Relaxed structures from a DFT study of Mn on Ga's site at the threading screw (c-type) dislocation in GaN (P63mc)

They can include metastable forms and reference structures, such as a clean host or a free molecule. Learned potentials proposed many of the starting structures, and made any amorphous part.

The defect in the dipole's cell (Ga335MnN336, net moment 4 μB), relaxed in r2SCAN:
672
Lattice="17.5781 -19.2567 2.5678 20.6375 19.2567 -2.5087 0 0 10.3674" pbc="T T T"
N 15.381 13.288 -1.384
N 16.968 10.528 -1.336
N 23.312 10.562 -1.304
N 24.89 13.331 -1.292
N 20.138 10.551 -1.241
N 18.54 13.313 -1.183
N 21.715 13.325 -1.158
N 23.283 16.095 -0.988
Ga 13.752 8.691 -0.916
Ga 26.522 8.731 -0.891
N 20.105 16.086 -0.941
Ga 15.347 11.442 -0.795
Ga 15.349 5.944 -0.659
Ga 24.933 5.98 -0.682
Ga 16.945 8.697 -0.682
Ga 23.332 8.725 -0.669
Ga 24.923 11.478 -0.733
Ga 20.138 8.715 -0.598
Ga 18.534 11.458 -0.615
Ga 21.729 11.47 -0.596
Ga 16.928 14.207 -0.565
Ga 18.548 5.958 -0.511
Ga 21.742 5.973 -0.515
Ga 20.12 14.214 -0.455
Ga 23.315 14.223 -0.508
Ga 23.345 3.234 -0.351
Ga 16.962 3.209 -0.33
Ga 20.157 3.22 -0.282
N 4.243 3.238 -0.249
Ga 18.505 16.958 -0.232
Ga 21.694 16.966 -0.221
Ga 12.2 0.461 0.018
Ga 15.392 0.466 -0.011
Ga 18.583 0.468 0
Ga 21.769 0.479 0.006
N 32.817 3.244 0.011
N 7.492 3.226 0.059
N 9.261 0.386 0.234
Ga 2.626 2.287 0.234
Ga 23.397 -2.265 0.378
Ga 5.823 2.285 0.354
Ga 34.451 2.275 0.395
N 28.254 -3.192 0.491
Ga 13.828 -2.281 0.48
N 9.052 5.945 0.502
N 31.231 5.979 0.474
Ga 26.587 -2.243 0.618
N 29.582 3.237 0.642
Ga 31.261 2.294 0.674
N 10.62 8.697 0.696
N 29.655 8.738 0.733
Ga 24.986 -5.019 0.782
N 8.945 -3.142 0.775
N 10.739 3.209 0.807
N 7.426 -5.921 0.918
Ga 12.243 -5.019 0.906
Ga 10.633 -2.242 0.936
Ga 9.049 2.383 0.872
Ga 7.392 5.028 0.873
Ga 32.875 5.038 0.852
N 28.064 5.976 0.925
N 12.223 5.939 0.971
N 13.794 8.691 1.04
Ga 10.649 -7.765 1.139
Ga 26.566 -7.792 1.082
Ga 8.985 7.773 1.15
N 26.484 8.736 1.065
Ga 28.152 -5.014 1.192
N 31.392 -3.201 1.16
N 15.391 11.435 1.158
N 24.896 11.499 1.222
N 5.807 -3.161 1.315
N 26.509 3.172 1.329
Ga 29.711 5.039 1.313
N 15.376 5.916 1.298
N 24.91 5.954 1.273
N 16.967 8.683 1.272
N 23.316 8.721 1.285
N 18.551 11.465 1.339
Ga 29.738 -7.801 1.448
Ga 9.06 -4.981 1.361
N 13.804 3.134 1.436
Ga 10.583 5.02 1.39
N 18.558 5.93 1.444
N 21.737 5.945 1.439
N 20.141 8.706 1.356
N 21.723 11.481 1.358
N 16.97 14.228 1.39
N 23.302 14.254 1.447
Ga 7.475 -7.767 1.496
N 34.51 -3.17 1.529
Ga 29.76 -2.211 1.533
Ga 12.164 7.781 1.537
Ga 28.113 7.81 1.542
N 20.131 14.238 1.499
N 16.979 3.162 1.628
N 23.346 3.179 1.606
Ga 13.756 10.53 1.649
Ga 31.327 -5.058 1.697
N 7.159 -0.369 1.663
N 28.288 0.355 1.679
N 20.164 3.175 1.674
Ga 26.52 10.57 1.714
N 18.536 16.996 1.723
N 21.703 17.003 1.734
Ga 5.871 -5.029 1.783
N 4.156 -0.389 1.808
Ga 28.141 2.292 1.825
Ga 26.537 5.054 1.808
Ga 15.349 7.778 1.839
Ga 24.933 7.81 1.844
Ga 15.367 13.25 1.848
Ga 7.391 -2.251 1.888
N 1.011 -0.408 1.858
N 32.862 -0.379 1.891
N 36.051 -0.409 1.93
N 15.419 0.393 1.946
N 25.003 0.406 1.935
Ga 13.755 5.024 1.867
Ga 16.951 10.523 1.895
Ga 23.332 10.56 1.925
Ga 24.923 13.321 1.936
N 12.253 0.288 1.974
N 18.599 0.416 1.957
N 21.791 0.422 1.963
Ga 18.548 7.787 1.996
Ga 21.741 7.803 1.999
Ga 20.138 10.546 1.989
Ga 18.536 13.288 2.046
N 29.558 -0.282 2.072
Ga 12.232 2.217 2.052
Ga 16.955 5.038 2.095
Ga 23.345 5.056 2.077
Ga 21.727 13.303 2.071
Ga 4.241 -2.279 2.188
Ga 32.895 -2.3 2.166
N 2.613 2.351 2.19
Ga 20.152 5.048 2.159
Ga 23.313 16.059 2.239
N 15.392 -16.025 2.311
N 18.604 -16.023 2.254
N 17.021 -2.336 2.275
N 20.215 -2.327 2.257
N 23.421 -2.325 2.336
Ga 8.803 0.343 2.309
Ga 15.386 2.286 2.314
Ga 24.954 2.308 2.268
N 5.801 2.379 2.304
Ga 20.117 16.044 2.287
N 13.839 -2.36 2.431
Ga 18.572 2.298 2.392
Ga 21.763 2.306 2.388
N 34.437 2.343 2.354
N 17 -13.287 2.504
N 20.21 -13.286 2.511
N 18.617 -5.07 2.482
N 21.815 -5.064 2.53
N 18.608 -10.548 2.606
N 17.012 -7.81 2.628
N 20.214 -7.807 2.615
N 15.421 -5.078 2.582
N 26.655 -2.34 2.595
Ga 2.592 0.461 2.592
Ga 5.711 0.473 2.585
N 13.794 -13.279 2.655
N 23.423 -13.293 2.692
N 15.405 -10.547 2.683
N 21.815 -10.548 2.684
N 25.014 -5.053 2.737
Ga 17.013 -0.453 2.696
Ga 20.195 -0.446 2.696
Ga 23.389 -0.434 2.718
Ga 26.6 -0.427 2.739
Ga 34.468 0.441 2.704
Ga 37.643 0.453 2.673
Ga 31.355 0.552 2.699
N 31.23 2.435 2.655
Ga 17.008 -16.973 2.807
N 13.813 -7.811 2.793
N 23.415 -7.803 2.754
Ga 13.849 -0.459 2.75
N 8.963 2.269 2.828
N 7.421 5.057 2.827
N 32.848 5.088 2.808
N 25.016 -10.556 2.916
N 12.2 -10.53 2.909
N 12.232 -5.088 2.858
N 10.678 -2.421 2.896
N 26.602 -7.805 3.037
Ga 18.621 -3.2 2.974
Ga 21.809 -3.19 3.009
Ga 4.198 3.211 2.977
Ga 15.415 -14.223 3.128
Ga 18.604 -14.221 3.061
Ga 21.79 -14.222 3.148
N 10.608 -7.766 3.096
N 28.203 -5.071 3.15
Ga 15.447 -3.208 3.064
Ga 10.717 -0.534 3.105
N 9.031 7.762 3.108
Ga 17.015 -11.469 3.237
Ga 20.201 -11.466 3.24
Ga 17.03 -5.958 3.201
Ga 20.211 -5.951 3.179
Ga 25.008 -3.169 3.182
Ga 32.876 3.21 3.234
Ga 15.431 -8.715 3.34
Ga 18.614 -8.711 3.255
Ga 21.798 -8.708 3.322
Ga 23.394 -5.944 3.308
N 9.007 -4.988 3.322
Ga 7.375 3.177 3.271
N 29.634 5.041 3.274
Ga 13.829 -11.461 3.387
Ga 23.383 -11.471 3.402
N 29.786 -7.806 3.405
Ga 13.854 -5.97 3.382
Ga 12.302 -3.238 3.362
N 10.628 4.968 3.352
Ga 24.974 -8.717 3.538
N 7.43 -7.75 3.453
N 29.937 -2.487 3.481
N 12.206 7.748 3.495
N 28.068 7.801 3.499
Ga 12.239 -8.698 3.569
Ga 26.558 -5.958 3.606
N 31.414 -5.096 3.646
N 13.79 10.524 3.605
Ga 10.65 -11.457 3.68
Ga 10.653 -5.929 3.724
N 5.839 -4.978 3.742
Ga 28.199 -3.24 3.705
Ga 8.979 5.921 3.726
Ga 31.29 5.953 3.7
N 26.485 10.568 3.67
N 7.424 -2.171 3.847
N 27.967 2.244 3.781
N 13.799 4.983 3.824
N 26.467 5.039 3.764
N 15.379 7.761 3.795
N 24.897 7.802 3.799
N 16.965 10.533 3.848
N 15.374 13.299 3.8
Ga 9.062 -8.688 3.899
Ga 28.15 -8.721 3.87
Ga 29.634 3.215 3.872
N 18.556 7.777 3.949
Ga 10.573 8.693 3.923
N 20.136 10.554 3.943
N 23.31 10.564 3.88
N 24.889 13.332 3.892
Ga 29.747 -5.977 4.041
Ga 9.076 -3.162 3.979
N 12.244 2.176 3.997
Ga 10.566 3.135 3.999
N 16.972 5.01 4.049
N 23.311 5.037 4.031
N 21.727 7.794 3.952
Ga 29.701 8.725 3.96
N 18.536 13.318 4.002
N 21.713 13.327 4.026
Ga 7.474 -5.926 4.145
N 32.977 -2.263 4.116
N 4.247 -2.232 4.145
Ga 29.733 -0.713 4.145
N 20.145 5.025 4.112
N 24.881 2.277 4.221
Ga 12.156 5.927 4.198
Ga 28.108 5.976 4.154
N 20.101 16.089 4.244
N 23.282 16.096 4.196
N 15.388 2.246 4.268
N 18.565 2.264 4.347
N 21.735 2.273 4.342
Ga 13.751 8.694 4.268
Ga 26.521 8.731 4.293
Ga 31.386 -3.311 4.411
Ga 15.344 11.45 4.388
Ga 5.89 -3.174 4.54
N 2.635 0.501 4.545
N 5.842 0.534 4.518
Ga 15.348 5.946 4.524
Ga 24.927 5.985 4.502
Ga 16.943 8.7 4.501
Ga 23.33 8.727 4.515
Ga 24.922 11.479 4.451
N 37.66 0.491 4.628
Ga 26.514 3.248 4.555
Ga 20.136 8.717 4.586
Ga 18.532 11.462 4.569
Ga 21.727 11.472 4.588
Ga 16.922 14.215 4.62
N 13.779 -0.507 4.707
N 16.983 -0.49 4.651
N 20.166 -0.483 4.651
N 23.322 -0.481 4.671
N 26.406 -0.483 4.701
N 31.301 0.421 4.656
N 34.48 0.483 4.659
Ga 13.747 3.197 4.658
Ga 18.546 5.961 4.673
Ga 21.738 5.976 4.668
Ga 20.118 14.216 4.729
Ga 23.314 14.224 4.676
N 16.999 -16.917 4.764
Ga 34.511 -3.227 4.758
Ga 23.333 3.24 4.832
N 18.603 -3.226 4.929
Ga 7.502 -0.403 4.902
Ga 28.01 0.505 4.927
N 4.244 3.238 4.935
Ga 16.959 3.211 4.854
Ga 20.151 3.223 4.902
N 18.601 -14.175 5.016
N 15.395 -3.23 5.021
N 21.807 -3.224 4.966
Ga 4.25 -0.449 5.041
Ga 18.499 16.961 4.953
Ga 21.691 16.967 4.964
N 15.402 -14.179 5.083
N 21.798 -14.168 5.101
N 20.214 -5.964 5.134
N 25.014 -3.224 5.141
Ga 1.046 -0.46 5.087
Ga 32.876 -0.499 5.105
N 10.463 -0.405 5.087
N 17.005 -11.441 5.191
N 20.207 -11.439 5.193
N 18.61 -8.703 5.208
N 17.007 -5.965 5.156
Ga 36.073 -0.474 5.159
Ga 12.198 0.461 5.202
Ga 15.389 0.466 5.173
Ga 18.575 0.469 5.184
Ga 21.746 0.481 5.191
Ga 24.886 0.511 5.166
N 7.492 3.226 5.243
N 32.813 3.219 5.193
N 13.804 -11.437 5.342
N 15.405 -8.701 5.295
N 21.815 -8.707 5.276
N 13.796 -5.959 5.338
N 23.419 -5.967 5.264
N 12.167 -3.203 5.326
N 23.409 -11.453 5.356
N 9.261 0.386 5.418
Ga 2.627 2.287 5.418
Ga 15.412 -16.058 5.537
Ga 18.596 -16.05 5.482
N 12.198 -8.696 5.525
N 25.014 -8.723 5.494
Ga 17.011 -2.283 5.504
Ga 20.198 -2.279 5.484
Ga 5.824 2.284 5.538
N 10.607 -11.455 5.637
N 26.616 -5.966 5.565
Ga 23.384 -2.267 5.559
Ga 34.456 2.264 5.577
Ga 17.01 -13.301 5.733
Ga 20.192 -13.297 5.74
N 10.589 -5.93 5.684
Ga 18.613 -5.034 5.712
N 28.242 -3.181 5.664
Ga 13.826 -2.282 5.663
N 9.051 5.944 5.686
N 31.231 5.97 5.657
Ga 18.607 -10.544 5.836
N 28.198 -8.733 5.828
Ga 20.205 -7.788 5.845
Ga 15.427 -5.036 5.812
Ga 21.799 -5.03 5.759
Ga 26.558 -2.251 5.79
Ga 31.262 2.242 5.829
N 29.586 3.208 5.821
Ga 13.832 -13.294 5.883
Ga 23.375 -13.305 5.918
Ga 15.424 -10.543 5.913
Ga 21.792 -10.545 5.912
N 9.018 -8.693 5.856
Ga 17.019 -7.789 5.859
N 10.619 8.696 5.88
N 29.656 8.735 5.917
Ga 13.833 -7.787 6.024
Ga 23.39 -7.79 5.983
N 29.788 -5.959 5.997
Ga 24.978 -5.023 5.965
N 8.944 -3.142 5.958
N 10.739 3.209 5.99
Ga 32.871 5.023 6.036
Ga 24.978 -10.559 6.144
Ga 12.238 -10.539 6.136
N 7.426 -5.921 6.101
Ga 12.243 -5.019 6.09
Ga 10.632 -2.242 6.12
Ga 9.049 2.382 6.055
Ga 7.392 5.027 6.057
N 28.068 5.966 6.109
N 12.223 5.939 6.155
N 13.794 8.692 6.224
N 26.486 8.733 6.249
Ga 10.649 -7.765 6.323
Ga 26.565 -7.791 6.264
N 31.366 -3.163 6.344
Ga 8.985 7.772 6.333
N 15.39 11.435 6.341
Ga 28.143 -5.009 6.372
N 24.896 11.498 6.406
Ga 9.06 -4.981 6.545
N 5.806 -3.161 6.499
N 26.506 3.17 6.515
Ga 29.716 5.023 6.49
N 15.376 5.916 6.481
N 24.91 5.954 6.457
N 16.967 8.684 6.455
N 20.14 8.707 6.54
N 23.316 8.721 6.469
N 18.549 11.468 6.523
N 21.722 11.482 6.542
Ga 29.737 -7.796 6.633
N 13.804 3.133 6.62
Ga 10.583 5.019 6.574
N 18.558 5.93 6.628
N 21.736 5.946 6.623
N 16.963 14.235 6.575
N 23.301 14.255 6.631
Ga 7.475 -7.766 6.68
N 34.498 -3.16 6.718
Ga 29.707 -2.208 6.733
Ga 12.164 7.781 6.72
Ga 28.116 7.805 6.725
N 20.128 14.241 6.682
N 7.158 -0.369 6.847
N 16.979 3.163 6.812
N 23.343 3.18 6.79
Ga 13.755 10.53 6.833
Ga 31.319 -5.035 6.873
N 28.238 0.351 6.916
N 20.162 3.176 6.858
Ga 26.521 10.568 6.897
N 18.525 17 6.907
N 21.699 17.004 6.918
Ga 5.871 -5.028 6.967
N 1.008 -0.407 7.043
N 4.155 -0.389 6.992
Ga 28.142 2.294 7.011
Ga 26.537 5.053 6.992
Ga 15.349 7.778 7.023
Ga 24.933 7.809 7.028
Ga 15.365 13.248 7.032
Ga 7.391 -2.251 7.072
N 32.83 -0.353 7.085
N 36.043 -0.405 7.118
N 15.418 0.393 7.13
N 18.596 0.416 7.141
N 21.784 0.422 7.149
N 24.984 0.41 7.129
Ga 13.755 5.024 7.05
Ga 16.95 10.523 7.078
Ga 23.331 10.561 7.109
Ga 24.923 13.321 7.12
N 12.252 0.288 7.158
Ga 12.232 2.217 7.236
Ga 18.548 7.788 7.18
Ga 21.74 7.804 7.182
Ga 20.137 10.548 7.172
Ga 18.532 13.293 7.229
Ga 32.877 -2.279 7.349
N 29.51 -0.3 7.272
Ga 16.955 5.038 7.279
Ga 20.152 5.048 7.343
Ga 23.345 5.057 7.262
Ga 21.725 13.305 7.254
N 18.605 -16.023 7.437
Ga 4.24 -2.278 7.373
N 20.21 -2.327 7.441
N 2.614 2.351 7.374
Ga 23.311 16.06 7.422
N 15.393 -16.028 7.494
N 17.019 -2.336 7.459
N 23.409 -2.325 7.518
Ga 8.802 0.342 7.493
Ga 15.386 2.286 7.498
Ga 24.952 2.31 7.455
N 34.44 2.348 7.536
N 5.801 2.379 7.487
Ga 20.11 16.046 7.47
N 13.838 -2.361 7.615
Ga 18.572 2.298 7.576
Ga 21.762 2.306 7.572
N 16.999 -13.288 7.688
N 20.209 -13.286 7.695
N 18.614 -5.07 7.666
N 21.811 -5.065 7.714
N 13.79 -13.287 7.839
N 18.607 -10.549 7.789
N 17.011 -7.811 7.812
N 20.212 -7.808 7.799
N 15.419 -5.078 7.766
N 26.625 -2.35 7.765
Ga 2.59 0.462 7.776
Ga 5.71 0.473 7.769
N 31.232 2.431 7.824
N 23.422 -13.294 7.875
N 15.403 -10.549 7.867
N 21.814 -10.549 7.867
N 23.412 -7.806 7.938
N 25.003 -5.058 7.921
Ga 13.848 -0.459 7.934
Ga 17.012 -0.453 7.88
Ga 20.192 -0.446 7.881
Ga 23.382 -0.435 7.905
Ga 26.588 -0.438 7.915
Ga 34.449 0.447 7.883
Ga 37.638 0.454 7.857
Ga 31.268 0.554 7.891
Ga 17.01 -16.974 7.99
N 13.812 -7.813 7.977
N 12.231 -5.088 8.042
N 8.963 2.269 8.012
N 7.42 5.057 8.01
N 32.848 5.085 7.99
N 25.014 -10.56 8.1
N 12.199 -10.533 8.092
N 10.678 -2.421 8.08
Ga 18.604 -14.222 8.245
N 26.596 -7.814 8.219
Ga 15.445 -3.208 8.248
Ga 18.618 -3.201 8.158
Ga 21.803 -3.191 8.193
Ga 4.198 3.211 8.161
Ga 15.415 -14.226 8.312
Ga 21.79 -14.223 8.332
N 10.608 -7.767 8.28
N 28.18 -5.088 8.329
Ga 10.716 -0.534 8.289
N 9.031 7.761 8.292
Ga 17.015 -11.47 8.421
Ga 20.2 -11.467 8.423
Ga 18.613 -8.712 8.439
Ga 17.028 -5.959 8.385
Ga 20.208 -5.953 8.363
Ga 24.991 -3.174 8.366
Ga 32.875 3.205 8.415
Ga 15.43 -8.717 8.524
Ga 21.795 -8.71 8.505
Ga 23.387 -5.948 8.492
N 9.007 -4.989 8.506
Ga 12.302 -3.238 8.546
Ga 7.375 3.177 8.455
N 10.628 4.967 8.536
N 29.64 5.045 8.45
Ga 13.827 -11.466 8.571
Ga 23.382 -11.473 8.586
N 7.431 -7.751 8.637
N 29.783 -7.808 8.589
Ga 13.853 -5.971 8.565
N 29.862 -2.554 8.647
Ga 24.97 -8.722 8.722
N 12.206 7.747 8.679
N 28.069 7.8 8.682
Ga 12.238 -8.7 8.752
Ga 26.544 -5.971 8.79
N 31.411 -5.103 8.82
N 13.792 10.52 8.789
Ga 10.65 -11.462 8.863
Ga 10.653 -5.93 8.908
N 5.839 -4.978 8.926
Ga 28.144 -3.257 8.887
N 26.477 5.032 8.948
Ga 8.979 5.92 8.91
Ga 31.293 5.956 8.883
N 26.486 10.567 8.853
N 7.423 -2.171 9.031
N 28.004 2.244 8.967
N 13.8 4.982 9.008
N 15.38 7.759 8.979
N 24.9 7.798 8.983
Ga 9.062 -8.691 9.083
Ga 28.147 -8.723 9.054
Ga 29.659 3.226 9.058
N 18.558 7.775 9.133
N 21.729 7.791 9.136
Ga 10.573 8.692 9.107
Ga 29.702 8.726 9.144
Ga 29.737 -5.977 9.218
Ga 9.075 -3.163 9.163
N 12.245 2.175 9.181
Ga 10.567 3.135 9.183
N 16.973 5.008 9.233
N 23.316 5.032 9.215
Ga 7.474 -5.927 9.328
N 4.245 -2.232 9.329
N 32.944 -2.245 9.303
N 20.149 5.023 9.296
Ga 28.113 5.977 9.338
N 24.901 2.275 9.406
Ga 12.156 5.926 9.382
Mn 30.003 -0.851 9.464
N 15.39 2.245 9.452
N 18.57 2.263 9.531
N 21.745 2.271 9.526
Ga 31.362 -3.331 9.589
Ga 5.888 -3.174 9.723
N 2.632 0.5 9.729
N 5.841 0.533 9.702
Ga 26.534 3.241 9.741
N 16.988 -0.489 9.835
N 20.181 -0.481 9.836
N 34.459 0.493 9.839
N 37.651 0.492 9.812
Ga 13.748 3.196 9.842
N 16.999 -16.916 9.947
Ga 34.494 -3.216 9.939
N 13.782 -0.507 9.891
N 23.361 -0.478 9.86
N 26.511 -0.47 9.874
N 31.247 0.537 9.927
Ga 28.145 0.511 10.04
N 18.608 -3.224 10.114
Ga 7.501 -0.403 10.085
N 18.601 -14.175 10.2
N 15.397 -3.229 10.205
N 21.817 -3.221 10.15
Ga 4.248 -0.449 10.224
N 15.403 -14.178 10.267
N 21.798 -14.168 10.285
N 17.009 -5.964 10.339
N 20.216 -5.963 10.318
N 25.034 -3.213 10.329
Ga 1.04 -0.459 10.27
Ga 32.849 -0.465 10.296
Ga 36.059 -0.469 10.339
N 10.464 -0.405 10.27
Ga 24.947 0.503 10.337
N 17.005 -11.44 10.375
N 20.208 -11.439 10.377
N 18.611 -8.702 10.392
N 23.424 -5.964 10.449
N 23.409 -11.453 10.54
N 13.804 -11.437 10.525
N 15.405 -8.701 10.478
N 21.816 -8.705 10.46
N 13.797 -5.958 10.522
N 12.168 -3.202 10.51
Ga 15.412 -16.057 10.721
Ga 18.596 -16.05 10.665
N 12.199 -8.695 10.709
N 25.015 -8.724 10.678
Ga 17.014 -2.283 10.688
Ga 20.205 -2.278 10.669
N 10.609 -11.454 10.819
N 26.619 -5.968 10.75
Ga 17.01 -13.3 10.917
Ga 20.192 -13.296 10.924
N 10.59 -5.929 10.868
Ga 18.615 -5.033 10.896
Ga 21.803 -5.028 10.943
Ga 18.607 -10.543 11.019
N 9.019 -8.693 11.039
N 28.197 -8.736 11.012
Ga 17.02 -7.788 11.043
Ga 20.206 -7.787 11.029
Ga 15.428 -5.035 10.996
Ga 13.832 -13.295 11.065
Ga 23.375 -13.305 11.102
Ga 15.424 -10.542 11.097
Ga 21.793 -10.544 11.096
Ga 13.834 -7.786 11.207
Ga 23.392 -7.788 11.167
N 29.792 -5.967 11.177
Ga 24.978 -10.559 11.328
Ga 12.239 -10.537 11.319
